Relaxed point defects in In10Sn2O19 (Cmc21)

Each is one defect in a periodic cell, named by the atoms that it adds and removes. Nearby atoms may have rearranged, and its site needn't be the most stable one. Unless it was free, the lattice is the bulk crystal's, which may come from another functional.

O in place of one In atom (In39O77Sn8, charge -3), loosely relaxed in r2SCAN:
124
Lattice="7.0792 0 8.5219 -7.0792 0 8.5219 3.5396 -15.9988 0" pbc="T T T"
O 3.465 -13.868 1.191
In 1.743 -9.992 1.812
O 3.549 -11.291 2.068
O 0.035 -2.764 2.668
O 1.762 -0.385 2.772
O -0.003 -10.805 2.912
O -1.814 -0.557 2.952
In 3.545 -13.157 3.181
Sn 3.573 -7.75 3.252
O 1.85 -8.765 3.52
In 3.637 -4.281 3.496
In 0.032 -0.715 3.857
O 1.766 -12.691 4.072
O 5.316 -12.7 4.12
O 1.777 -5.011 4.053
O -1.592 -4.778 4.344
Sn 0.173 -3.871 4.343
In 0.019 -9.262 4.512
O 6.995 -14.962 4.65
O -0.007 -14.894 4.595
O 3.519 -14.799 4.673
O 3.619 -7.009 5.067
O 3.606 -2.585 5.246
O 0.221 -2.137 5.398
O 0.101 -7.406 5.626
In 1.746 -13.996 5.747
In 5.252 -14.039 5.778
In 1.886 -6.144 5.963
In 5.324 -6.091 6.007
O 0.321 -4.75 6.247
In -1.76 -5.61 6.317
O 7.043 -10.057 6.461
O -0.031 -9.957 6.497
O 0.011 -13.155 6.633
O 7.053 -13.319 6.75
O 3.484 -13.005 6.807
O 3.608 -5.266 7.048
O -3.774 -5.305 7.196
O 8.764 -15.487 7.27
O 1.723 -15.413 7.259
In 3.549 -3.037 7.272
O 5.154 -15.311 7.426
O -1.731 -15.245 7.365
In -3.655 -3.002 7.352
In 0.09 -2.938 7.434
Sn 0.007 -8.211 7.536
O -1.762 -3.748 7.494
Sn 7.032 -8.358 7.562
O 1.758 -7.253 7.817
O 5.376 -7.269 7.803
O -1.66 -7.113 7.811
In 7.066 -11.701 7.942
In -0.011 -11.631 7.917
In 6.994 -15.13 8.362
O -1.93 -11.056 8.44
O -5.423 -3.533 8.429
O 1.879 -3.538 8.385
O 5.279 -3.417 8.372
In 3.35 -15.519 8.512
In 0.048 -15.239 8.524
O 5.191 -11.07 8.507
O 8.946 -11.071 8.493
O 1.88 -11.047 8.502
O -3.91 -1.27 8.473
Sn -3.562 -12.161 8.619
Sn 3.529 -12.144 8.593
In -3.589 -6.789 8.711
In 3.563 -6.678 8.749
O 0.208 -1.454 8.831
O 3.553 -1.191 8.801
O 7.017 -1.264 8.888
O -0.01 -9.125 9.309
O 7.049 -9.183 9.359
O -0.093 -13.334 9.536
O 7.104 -13.394 9.575
O 3.661 -13.813 9.703
O -3.537 -8.641 9.871
O 3.558 -8.585 9.935
In 1.854 -2.093 9.942
In -5.291 -2.007 9.887
In 5.261 -2.019 9.946
O 1.641 -15.942 9.96
In -1.746 -9.986 10.287
In 1.78 -9.912 10.312
In 5.297 -9.999 10.368
O 3.511 -11.279 10.608
O -3.449 -6.05 10.682
O 3.643 -5.999 10.732
O 3.574 -2.763 11.045
O -3.589 -2.564 11.011
O 0.222 -2.718 11.34
O 1.842 -0.436 11.332
O 1.751 -15.945 11.416
O 0.028 -10.799 11.377
In -0.028 -13.055 11.585
In 7.066 -13.059 11.626
In 3.508 -13.183 11.696
Sn 3.589 -7.694 11.852
O -1.816 -8.81 12.033
O 1.868 -8.75 12.109
O 5.243 -8.802 12.111
In 3.536 -4.396 12.264
In 0.019 -0.77 12.276
In -3.556 -0.922 12.387
O 1.731 -12.754 12.622
O 5.276 -12.696 12.608
In 3.492 -0.939 12.556
O 1.61 -5.061 12.683
O -1.616 -4.942 12.694
Sn 0.045 -3.867 12.926
In 0.007 -9.335 12.998
O 3.55 -14.873 13.217
O 3.628 -6.689 13.551
O 3.255 -2.655 13.776
O -0.103 -2.127 13.993
O -0.031 -7.473 14.147
In 1.693 -14.124 14.214
In 5.354 -14.019 14.242
In 1.753 -6.162 14.533
O 0.001 -4.792 14.835
O 3.445 -13.204 15.439
In -0.031 -2.937 15.963
O 1.71 -7.441 16.26
In 3.507 -15.324 16.708

O in place of one In atom (In39O77Sn8, charge -2, atomic moments summing to 0.9 μB), loosely relaxed in r2SCAN:
124
Lattice="7.0792 0 8.5219 -7.0792 0 8.5219 3.5396 -15.9988 0" pbc="T T T"
O -0.049 -1.261 0.394
O 3.51 -13.898 1.145
In 1.749 -9.999 1.773
O 3.54 -11.316 2.034
O -0.004 -2.744 2.718
O 0.001 -10.81 2.877
O -1.821 -0.494 2.927
O 1.73 -0.375 2.857
In 3.531 -13.184 3.145
Sn 3.571 -7.769 3.251
O 1.849 -8.777 3.486
In 3.617 -4.341 3.471
In -0.021 -0.717 3.89
O 1.772 -12.672 4.063
O 5.312 -12.718 4.066
O 1.75 -5.017 4.066
In 3.372 -0.995 4.056
O -1.618 -4.727 4.387
Sn 0.168 -3.856 4.386
In 0.021 -9.255 4.477
O 7.038 -14.98 4.609
O 0.012 -14.858 4.585
O 3.509 -14.79 4.676
O 3.611 -7.005 5.06
O 3.562 -2.624 5.346
O 0.231 -2.114 5.444
O 0.123 -7.415 5.599
In 1.75 -13.98 5.727
In 5.283 -14.037 5.724
In 1.875 -6.137 5.966
In 5.311 -6.095 6.018
In -1.788 -5.565 6.344
O 0.307 -4.741 6.28
O 7.041 -10.055 6.428
O -0.047 -9.955 6.459
O 7.06 -13.313 6.714
O -0.021 -13.228 6.689
O 3.518 -13.047 6.803
O 3.596 -5.269 7.073
O 8.768 -15.503 7.216
O -1.779 -15.406 7.179
O -3.787 -5.284 7.213
O 1.742 -15.384 7.282
O 5.234 -15.381 7.325
In 3.548 -3.063 7.355
In -3.64 -2.912 7.379
Sn 7.033 -8.359 7.536
Sn 0 -8.202 7.505
O -1.775 -3.712 7.532
In 0.078 -2.91 7.48
O 1.75 -7.257 7.816
O 5.375 -7.276 7.8
O -1.663 -7.103 7.795
In 7.067 -11.69 7.899
In -0.014 -11.597 7.857
In 7.032 -15.14 8.344
In 3.453 -15.48 8.392
In -0.034 -15.154 8.36
O -1.927 -11.078 8.422
O 1.844 -3.5 8.446
O 5.288 -3.444 8.437
O 5.196 -11.074 8.485
O 8.953 -11.087 8.452
O 1.874 -11.048 8.461
O -5.364 -3.46 8.478
Sn -3.561 -12.176 8.593
Sn 3.527 -12.13 8.562
O -3.803 -1.189 8.6
In -3.588 -6.8 8.699
In 3.557 -6.69 8.751
O 3.557 -1.19 8.821
O 0.126 -1.406 8.901
O 7.055 -9.199 9.323
O -0.021 -9.136 9.267
O -0.078 -13.372 9.494
O 7.109 -13.404 9.543
O 3.612 -13.82 9.656
O -3.53 -8.653 9.856
O 3.557 -8.585 9.922
In -5.277 -1.94 9.939
In 1.84 -2.045 9.975
In 5.268 -2.017 9.98
O 1.684 -15.783 10.289
In -1.754 -9.99 10.258
In 5.304 -9.992 10.339
In 1.771 -9.892 10.27
O 3.505 -11.271 10.566
O -3.451 -6.071 10.679
O 3.639 -6.001 10.735
O 3.572 -2.734 11.078
O -3.654 -2.561 11.123
O 0.027 -10.801 11.334
O 1.878 -0.382 11.343
O 0.292 -2.689 11.427
In -0.036 -13.027 11.528
O -1.778 -0.401 11.48
In 7.08 -13.055 11.593
In 3.517 -13.145 11.65
Sn 3.587 -7.698 11.852
O -1.815 -8.823 12.015
O 1.861 -8.751 12.079
O 5.24 -8.81 12.088
In 3.526 -4.398 12.25
In 0.175 -0.8 12.44
O 1.725 -12.766 12.568
O 5.284 -12.679 12.572
In 3.526 -0.912 12.564
O 1.612 -5.055 12.711
O -1.629 -4.93 12.722
In 0.009 -9.325 12.972
Sn 0.04 -3.879 12.973
O 3.519 -14.848 13.139
O 3.631 -6.699 13.553
O 3.241 -2.58 13.814
O -0.032 -7.467 14.132
O -0.123 -2.149 14.07
In 1.692 -14.114 14.181
In 5.328 -14.002 14.192
In 1.767 -6.171 14.538
O 0 -4.804 14.872
O 3.475 -13.226 15.408
In -0.018 -2.983 16.032
O 1.716 -7.456 16.253
In 3.505 -15.354 16.657

Sn in place of one O atom (In40O75Sn9, charge +2), loosely relaxed in r2SCAN:
124
Lattice="7.0792 0 8.5219 -7.0792 0 8.5219 3.5396 -15.9988 0" pbc="T T T"
O 3.427 -13.885 1.163
In 1.735 -10.007 1.708
O 3.519 -11.274 2.007
O 1.733 -0.186 2.53
O 0.098 -2.596 2.837
O -1.8 -0.466 3.034
In 3.531 -13.092 3.139
Sn 3.522 -7.837 3.19
In 3.53 -4.521 3.259
O 1.809 -8.808 3.454
In 0.094 -0.596 3.772
O 1.77 -12.684 4.123
O 5.266 -12.508 4.066
O -1.507 -4.888 4.161
In -0.004 -9.325 4.417
O 1.843 -4.602 4.438
Sn 0.061 -3.734 4.483
O 0.003 -14.89 4.6
O 3.606 -14.753 4.666
O 3.513 -6.817 4.879
O -3.298 -2.658 5.375
O 0.033 -7.384 5.545
In 5.339 -13.878 5.648
O 0.434 -2.01 5.627
In 1.731 -14.087 5.679
In 5.273 -6.131 5.935
In -1.757 -6.058 5.962
In 1.806 -6.123 5.963
Sn 2.471 -1.428 6.088
O 0.015 -10.008 6.385
O 7.074 -10.004 6.365
O 0.009 -4.716 6.357
O 0.007 -13.337 6.766
O 7.005 -13.321 6.839
O 5.414 -15.675 7.038
O 3.635 -13.383 6.989
O -3.534 -5.258 7.078
O 3.542 -5.349 7.107
O -1.752 -15.526 7.227
O 1.74 -15.523 7.209
O 8.739 -15.481 7.168
In -3.522 -3.068 7.369
Sn 0.018 -8.308 7.467
Sn 7.066 -8.31 7.454
O -1.699 -7.293 7.676
O 1.715 -7.287 7.727
O 5.343 -7.332 7.679
In 3.413 -3.364 7.77
In 0.049 -3.173 7.758
In 0.01 -11.637 7.857
In 7.052 -11.57 7.875
In 3.558 -15.379 8.128
In -0.007 -15.072 8.326
In 7.11 -15.021 8.407
O -1.898 -11.108 8.412
O 1.927 -11.133 8.412
O 5.141 -11.068 8.402
O 8.975 -11.088 8.383
O -5.342 -3.359 8.355
O -1.818 -3.459 8.539
Sn -3.55 -12.169 8.599
Sn 3.56 -12.216 8.641
In -3.545 -6.852 8.586
O 5.268 -3.453 8.629
In 3.55 -6.856 8.692
O -3.509 -1.164 8.794
O 1.692 -3.663 8.92
O 0.076 -1.308 8.899
O 6.979 -1.272 8.895
O 3.434 -0.995 9.078
O 0.017 -9.225 9.211
O 7.066 -9.245 9.201
O 0.024 -13.364 9.55
O 7.023 -13.33 9.583
O 3.63 -13.953 9.7
O -3.542 -8.668 9.791
O 3.553 -8.673 9.847
In -5.286 -1.905 9.847
In -1.824 -1.919 9.958
In 5.217 -1.88 10.032
In -1.755 -9.982 10.224
In 1.779 -9.987 10.24
In 1.772 -1.957 10.176
In 5.316 -10.005 10.267
O 3.545 -11.322 10.558
O -3.647 -6.146 10.561
O 3.573 -6.07 10.646
O 3.57 -2.706 11.141
O -3.599 -2.601 11.121
O 7.068 -10.814 11.333
O 0.009 -10.747 11.308
O -0.15 -2.658 11.3
O -1.79 -0.305 11.298
In 7.073 -13.02 11.627
In 0.008 -12.888 11.578
In 3.525 -13.14 11.703
O 1.749 -0.602 11.739
Sn 3.55 -7.769 11.751
O -1.817 -8.762 11.965
O 1.847 -8.774 11.999
O 5.242 -8.793 12.024
In 3.599 -4.483 12.117
In -3.628 -0.505 12.215
In -0.138 -0.684 12.534
O 5.304 -12.698 12.64
O 1.798 -12.534 12.644
In 3.571 -0.954 12.714
O -1.765 -4.813 12.751
O 1.637 -4.79 12.754
In 0.012 -9.287 12.922
Sn -0.067 -3.816 12.935
O -0.01 -14.565 12.981
O 3.472 -14.754 13.22
O 3.544 -6.671 13.407
O -0.007 -7.393 14.051
O -0.238 -2.141 14.066
In 5.339 -14.076 14.216
In 1.714 -13.917 14.231
In 1.752 -6.026 14.502
O -0.08 -4.767 14.845
O 3.523 -13.287 15.463
In -0.121 -2.981 16.032
O 1.693 -7.287 16.197
In 3.492 -15.326 16.649

Sn in place of one O atom (In40O75Sn9, charge +4), loosely relaxed in r2SCAN:
124
Lattice="7.0792 0 8.5219 -7.0792 0 8.5219 3.5396 -15.9988 0" pbc="T T T"
O 3.298 -13.94 1.264
In 1.773 -9.964 1.68
O 3.498 -11.289 2.085
O 1.589 -0.283 2.628
O 0.093 -2.666 2.722
In 3.528 -13.134 3.24
Sn 3.568 -7.753 3.157
In 3.549 -4.406 3.205
O -1.84 -0.639 3.174
O 1.799 -8.641 3.322
In 0.069 -0.683 3.964
O 5.383 -12.796 4.094
O -1.582 -4.779 4.125
O 1.803 -4.792 4.204
O 1.816 -12.578 4.27
In -0.039 -9.065 4.255
Sn 0.107 -3.788 4.373
O 3.569 -14.771 4.75
O 0.001 -14.713 4.679
O 3.561 -6.935 4.952
O 7.072 -15.345 5.066
O -3.546 -2.564 5.338
O -0.03 -7.303 5.454
O 0.201 -2.114 5.511
In 5.387 -14.051 5.77
In 1.773 -14.001 5.803
In 1.828 -6.066 5.911
In 5.291 -6.081 5.922
In -1.765 -5.983 5.886
O -0.111 -9.903 6.191
O 7.148 -9.969 6.258
O 0.072 -4.75 6.278
Sn 3.537 -1.026 6.809
O 7.072 -13.251 6.884
O 3.619 -13.379 7.03
O -0.002 -13.335 6.979
O -3.546 -5.204 6.959
O 3.547 -5.475 7.148
O 1.759 -15.556 7.211
O -1.769 -15.549 7.22
Sn -0.085 -8.247 7.345
O 5.521 -15.527 7.357
O 8.631 -15.521 7.363
Sn 7.174 -8.309 7.386
In -3.544 -3.041 7.393
In 0.084 -2.989 7.476
In -0.009 -11.396 7.596
O 1.668 -7.402 7.57
O 5.467 -7.356 7.62
O -1.757 -7.234 7.597
In 7.085 -11.437 7.83
In 3.563 -15.369 8.199
In -0.004 -15.182 8.282
O 9.063 -11.029 8.343
O 5.11 -11.039 8.358
In 3.562 -7.303 8.362
O -5.339 -3.419 8.382
O -1.742 -3.42 8.373
O 1.83 -3.305 8.495
O 5.256 -3.31 8.504
O 1.791 -11.43 8.603
In -3.54 -6.765 8.564
In 7.073 -14.708 8.709
Sn -3.6 -12.241 8.7
Sn 3.598 -12.246 8.693
O -1.757 -11.51 8.692
O -3.54 -1.245 8.808
In 3.541 -4.338 8.924
O 0.067 -1.298 8.879
O 7.009 -1.292 8.88
O -0.035 -9.382 8.979
O 7.095 -9.344 9.09
O 3.538 -0.793 9.116
O 7.078 -12.999 9.749
O 3.512 -8.812 9.748
O -3.5 -8.636 9.744
O 3.769 -13.96 9.764
In -5.323 -1.996 9.923
In -1.757 -1.999 9.919
In 1.805 -1.882 10.042
In 5.272 -1.881 10.042
O 0.004 -14.321 10.182
In -1.79 -9.958 10.165
In 1.764 -10 10.189
In 5.317 -10.027 10.245
O 3.524 -6.093 10.182
O -3.507 -6.074 10.527
O 3.554 -11.349 10.61
O 3.538 -3.067 10.726
O -1.585 -0.287 11.149
O -0.091 -2.671 11.242
O -3.537 -2.472 11.171
O 0.014 -10.683 11.273
In -0.015 -12.728 11.448
O 7.063 -10.673 11.378
Sn 3.511 -7.6 11.535
In 0.003 -15.969 11.621
O 1.839 -0.64 11.698
In 3.533 -13.184 11.75
In 7.075 -12.791 11.821
O 1.815 -8.635 11.825
O 5.218 -8.597 11.816
O -1.78 -8.723 11.879
In 3.532 -4.201 12.422
In -0.071 -0.693 12.489
O 1.676 -12.83 12.603
O 1.577 -4.804 12.641
O -1.791 -4.794 12.737
O 5.246 -12.601 12.777
In 0.037 -9.152 12.851
Sn -0.096 -3.793 12.895
In 3.54 -0.736 12.857
O 3.532 -6.522 13.206
O 3.503 -14.786 13.284
O 0.041 -7.344 14.002
O -0.189 -2.12 14.036
In 1.684 -14.05 14.297
In 5.302 -14.003 14.325
In 1.751 -6.009 14.419
O -0.058 -4.751 14.801
O 3.456 -13.378 15.56
In -0.083 -2.99 16.001
O 1.757 -7.256 16.139
In 3.508 -15.357 16.737

Sn in place of one O atom (In40O75Sn9, charge +6), loosely relaxed in r2SCAN:
124
Lattice="7.0792 0 8.5219 -7.0792 0 8.5219 3.5396 -15.9988 0" pbc="T T T"
O 0.006 -1.183 0.313
O 3.534 -14.027 0.82
In 1.61 -9.887 1.858
In 3.527 -14.405 2.81
O 0.013 -2.73 2.837
O -0.026 -10.764 2.914
O 1.556 -0.276 2.911
O -1.534 -0.249 2.896
Sn 3.536 -7.978 3.509
O 4.895 -12.652 3.672
O 2.174 -12.647 3.677
In 3.493 -4.303 3.658
O 2.206 -9.605 4.013
O 4.865 -9.61 4.011
In 3.437 -0.819 3.993
O 1.676 -5.046 4.248
In -0.001 -0.975 4.176
O 0.169 -14.655 4.307
O -1.678 -4.986 4.261
Sn 3.536 -11.246 4.429
Sn 0.008 -3.998 4.443
In -0.262 -9.464 4.653
O 3.539 -14.904 4.851
O 3.561 -7.085 5.211
O -3.372 -2.45 5.284
O 3.381 -2.503 5.269
In 1.736 -13.879 5.544
In 5.344 -13.88 5.538
O 0.02 -7.543 5.641
O 0.026 -2.349 5.657
In -1.836 -6.122 6.076
In 1.795 -6.138 6.096
In 5.301 -6.068 6.066
O 3.54 -12.267 6.232
O -0.01 -4.909 6.396
O -0.016 -13.129 6.509
O 7.095 -13.12 6.501
O -0.33 -10.013 6.645
O 7.399 -9.984 6.642
O -1.667 -15.433 6.884
O 8.748 -15.428 6.885
O 1.796 -15.189 7.147
O -3.538 -5.176 7.133
O 3.534 -5.208 7.073
O 5.281 -15.176 7.152
In -3.522 -2.955 7.293
In 3.525 -2.981 7.29
Sn -0.038 -8.235 7.621
Sn 7.111 -8.203 7.611
In 0.002 -3.162 7.633
O 5.396 -7.204 7.842
In -0.079 -11.68 7.942
In 7.156 -11.669 7.928
O -1.771 -7.254 7.884
O 1.692 -7.254 7.872
In 7.107 -15.055 8.15
In 3.538 -15.438 8.158
In -0.027 -15.066 8.152
Sn -3.543 -12.288 8.362
Sn 3.541 -11.873 8.365
O 1.812 -10.932 8.354
O 5.269 -10.928 8.355
O -5.264 -3.28 8.382
O 5.266 -3.276 8.374
O -1.849 -3.354 8.483
O 1.855 -3.351 8.482
In -3.552 -6.566 8.815
In 3.55 -6.632 8.772
O -3.545 -1.029 8.832
O 3.549 -1.026 8.804
O -1.971 -11.263 8.866
O 9.044 -11.251 8.852
O 0.002 -1.282 8.966
O 3.541 -13.671 9.271
O -0.077 -13.36 9.381
O 7.156 -13.351 9.377
O -0.009 -9.072 9.42
O 7.082 -9.032 9.42
O 3.548 -8.522 9.891
In -5.316 -1.846 9.92
In 5.319 -1.824 9.901
In -1.849 -1.924 10.001
In 1.858 -1.903 9.986
O -3.543 -8.912 10.188
In 1.813 -9.883 10.268
In 5.27 -9.876 10.266
O 3.541 -11.211 10.393
In -1.62 -9.9 10.392
O 3.544 -5.949 10.76
O -3.538 -6.277 10.885
O -3.669 -2.601 11.056
O 3.683 -2.517 11.065
O -0.01 -2.709 11.258
In 3.542 -13.134 11.376
In -0.075 -12.965 11.409
In 7.149 -12.961 11.405
O 0.022 -10.766 11.454
O -1.841 -0.473 11.519
O 1.826 -0.454 11.508
Sn 3.54 -7.671 11.824
O 1.873 -8.784 12.055
O 5.189 -8.805 12.076
In 3.588 -4.255 12.132
O 1.769 -12.654 12.296
O 5.311 -12.646 12.303
In 3.637 -0.792 12.51
In -0.002 -0.741 12.458
O -0.164 -14.666 12.833
O -1.715 -4.895 12.774
O 1.721 -4.833 12.789
Sn -0.005 -3.864 12.903
O 3.541 -14.715 12.988
In 0.253 -9.436 13.17
O 3.516 -6.943 13.647
In 1.711 -13.932 13.929
In 5.367 -13.93 13.933
O -0.016 -2.16 14.03
O -0.019 -7.501 14.146
In 1.811 -6.056 14.569
O 0.005 -4.815 14.834
O 3.539 -13.152 15.152
In 0.004 -3.021 15.987
In 3.541 -15.471 16.21
O 1.75 -7.203 16.383

Sn in place of one O atom (In40O75Sn9, charge +3, atomic moments summing to 0.7 μB), loosely relaxed in r2SCAN:
124
Lattice="7.0792 0 8.5219 -7.0792 0 8.5219 3.5396 -15.9988 0" pbc="T T T"
O 3.441 -13.89 1.183
In 1.735 -10.002 1.705
O 3.518 -11.273 2.018
O 1.72 -0.226 2.615
O 0.075 -2.577 2.849
O -1.828 -0.448 2.989
In 3.515 -13.086 3.155
Sn 3.527 -7.834 3.171
In 3.544 -4.524 3.262
O 1.806 -8.789 3.444
In 0.044 -0.592 3.809
O 1.763 -12.67 4.146
O 5.271 -12.536 4.078
O -1.508 -4.866 4.147
In -0.006 -9.317 4.41
O 1.828 -4.648 4.387
Sn 0.079 -3.738 4.474
O -0.005 -14.88 4.609
O 3.586 -14.75 4.69
O 3.532 -6.806 4.859
O -3.3 -2.625 5.367
O 0.023 -7.379 5.535
O 0.5 -2.003 5.633
In 1.716 -14.075 5.697
In 5.309 -13.856 5.689
In -1.759 -6.054 5.938
In 1.802 -6.147 5.925
In 5.298 -6.136 5.907
Sn 2.503 -1.363 6.228
O 0.008 -4.703 6.338
O 0.006 -9.999 6.378
O 7.08 -9.994 6.354
O -0.004 -13.34 6.788
O 6.998 -13.322 6.861
O 3.607 -13.383 7.012
O 5.383 -15.639 7.086
O 3.545 -5.358 7.071
O -3.531 -5.243 7.051
O -1.757 -15.539 7.23
O 1.718 -15.542 7.206
O 8.724 -15.5 7.204
Sn 7.084 -8.302 7.446
In -3.532 -3.06 7.357
Sn 0.003 -8.304 7.463
O -1.701 -7.272 7.663
O 1.716 -7.295 7.696
O 5.354 -7.328 7.656
In -0.001 -3.147 7.71
In 0.004 -11.62 7.844
In 7.05 -11.548 7.862
In 3.465 -3.471 7.898
In 3.507 -15.356 8.167
In -0.019 -15.075 8.33
In 7.109 -15.011 8.443
O -1.901 -11.115 8.416
O 1.914 -11.139 8.422
O 5.137 -11.083 8.413
O 8.973 -11.101 8.392
O -5.322 -3.364 8.389
O -1.84 -3.457 8.546
Sn -3.551 -12.175 8.614
In -3.539 -6.837 8.577
O 5.342 -3.477 8.639
Sn 3.549 -12.214 8.663
In 3.553 -6.911 8.655
O -3.52 -1.16 8.844
O 1.66 -3.646 8.852
O 0.071 -1.309 8.876
O 6.991 -1.274 8.898
O 3.412 -1.099 8.908
O 7.066 -9.262 9.18
O 0.01 -9.217 9.208
O 0.011 -13.393 9.575
O 7.016 -13.349 9.618
O 3.615 -13.947 9.728
O -3.541 -8.664 9.779
O 3.55 -8.693 9.831
In -5.293 -1.907 9.876
In -1.812 -1.923 9.963
In 5.241 -1.894 10.026
In -1.757 -9.981 10.22
In 1.764 -9.991 10.24
In 1.757 -1.965 10.152
In 5.318 -10.012 10.268
O -3.617 -6.134 10.549
O 3.532 -11.323 10.577
O 3.57 -6.075 10.597
O 3.564 -2.719 11.087
O -3.584 -2.558 11.212
O 0.004 -10.758 11.31
O 7.068 -10.809 11.334
O -0.125 -2.648 11.288
O -1.74 -0.292 11.281
In -0.006 -12.903 11.585
In 3.518 -13.134 11.727
In 7.063 -13.005 11.653
Sn 3.55 -7.768 11.723
O 1.778 -0.563 11.665
O -1.815 -8.76 11.959
O 1.847 -8.768 11.987
O 5.246 -8.778 12.005
In 3.605 -4.497 12.082
In -3.579 -0.5 12.161
In -0.088 -0.669 12.518
O 5.292 -12.683 12.665
O 1.761 -12.59 12.662
O -1.747 -4.799 12.741
O 1.648 -4.777 12.732
In 3.562 -0.932 12.706
In 0.013 -9.282 12.911
Sn -0.051 -3.807 12.927
O -0.043 -14.652 13.064
O 3.474 -14.757 13.238
O 3.55 -6.65 13.368
O 0.009 -7.385 14.039
O -0.198 -2.126 14.053
In 5.332 -14.069 14.234
In 1.71 -13.94 14.266
In 1.765 -6.024 14.48
O -0.061 -4.752 14.833
O 3.51 -13.304 15.482
In -0.072 -2.969 16.017
O 1.701 -7.268 16.189
In 3.494 -15.321 16.662

Sn in place of one O atom (In40O75Sn9, charge +5, atomic moments summing to 0.8 μB), loosely relaxed in r2SCAN:
124
Lattice="7.0792 0 8.5219 -7.0792 0 8.5219 3.5396 -15.9988 0" pbc="T T T"
O 0.007 -1.174 0.326
O 3.531 -14.021 0.834
In 1.624 -9.803 1.802
In 3.529 -14.378 2.832
O -0.001 -2.735 2.844
O 0.008 -10.775 2.87
O -1.551 -0.253 2.908
O 1.566 -0.274 2.917
Sn 3.537 -7.865 3.462
O 2.164 -12.703 3.695
O 4.909 -12.71 3.691
In 3.494 -4.299 3.652
O 2.086 -9.316 3.864
O 4.992 -9.309 3.864
In 3.445 -0.82 4.017
In -0.001 -0.974 4.174
O 0.158 -14.682 4.335
O -1.681 -4.996 4.267
O 1.668 -5.017 4.257
Sn 3.54 -11.292 4.502
Sn -0.005 -3.99 4.458
In -0.141 -9.388 4.579
O 3.538 -14.94 4.863
O 3.56 -7.013 5.201
O -3.378 -2.475 5.301
O 3.391 -2.498 5.292
In 1.734 -13.917 5.569
In 5.345 -13.921 5.562
O 0.024 -7.495 5.634
O 0.017 -2.34 5.666
In -1.832 -6.139 6.076
In 1.81 -6.102 6.104
In 5.288 -6.035 6.078
O 3.542 -12.479 6.32
O -0.017 -4.895 6.412
O -0.018 -13.157 6.541
O 7.095 -13.145 6.529
O -0.238 -10.012 6.576
O 7.308 -9.976 6.57
O -1.672 -15.461 6.883
O 8.751 -15.456 6.884
O 1.777 -15.262 7.145
O 5.305 -15.254 7.147
O -3.536 -5.2 7.136
O 3.535 -5.182 7.112
In -3.526 -2.976 7.314
In 3.529 -2.964 7.317
Sn -0.003 -8.246 7.581
Sn 7.083 -8.21 7.576
In -0.002 -3.156 7.649
O 5.386 -7.191 7.843
In -0.078 -11.661 7.928
In 7.154 -11.645 7.908
O -1.745 -7.28 7.878
O 1.707 -7.245 7.864
In 3.541 -15.464 8.123
In -0.036 -15.066 8.159
In 7.118 -15.054 8.16
Sn -3.548 -12.281 8.371
Sn 3.543 -11.957 8.39
O 1.833 -10.988 8.368
O 5.251 -10.981 8.37
O -5.268 -3.288 8.407
O 5.274 -3.274 8.399
O -1.851 -3.361 8.503
O 1.849 -3.347 8.496
O -1.979 -11.236 8.844
O 9.05 -11.212 8.819
In 3.55 -6.655 8.786
In -3.547 -6.634 8.805
O -3.551 -1.032 8.841
O 3.554 -1.026 8.825
O -0.001 -1.288 8.976
O 3.544 -13.746 9.311
O -0.095 -13.358 9.377
O 7.186 -13.346 9.371
O 0.027 -9.117 9.356
O 7.047 -9.074 9.359
O 3.547 -8.558 9.906
In -5.315 -1.836 9.933
In 5.322 -1.822 9.924
In -1.854 -1.915 10.008
In 1.857 -1.901 10.002
O -3.544 -8.774 10.079
In 1.808 -9.937 10.284
In 5.271 -9.925 10.281
In -1.634 -9.814 10.332
O 3.541 -11.257 10.411
O 3.538 -5.974 10.776
O -3.539 -6.17 10.851
O -3.668 -2.584 11.074
O 3.675 -2.53 11.081
O -0.004 -2.712 11.277
In 3.541 -13.177 11.395
In -0.097 -12.955 11.405
In 7.175 -12.956 11.4
O -0.014 -10.777 11.407
O -1.835 -0.473 11.53
O 1.829 -0.459 11.526
Sn 3.537 -7.706 11.833
O 1.833 -8.777 12.039
O 5.224 -8.797 12.064
In 3.583 -4.271 12.14
O 1.754 -12.685 12.286
O 5.328 -12.685 12.29
In 3.633 -0.806 12.539
In 0 -0.742 12.471
O -1.711 -4.871 12.787
O 1.72 -4.842 12.804
O -0.153 -14.689 12.857
Sn 0.001 -3.86 12.925
O 3.54 -14.722 13.012
In 0.131 -9.354 13.097
O 3.514 -6.978 13.66
In 1.697 -13.949 13.932
In 5.381 -13.949 13.936
O -0.004 -2.15 14.045
O -0.02 -7.444 14.145
In 1.808 -6.066 14.577
O 0.007 -4.794 14.855
O 3.539 -13.169 15.17
In 0.006 -3.006 16.006
In 3.54 -15.461 16.218
O 1.727 -7.221 16.386
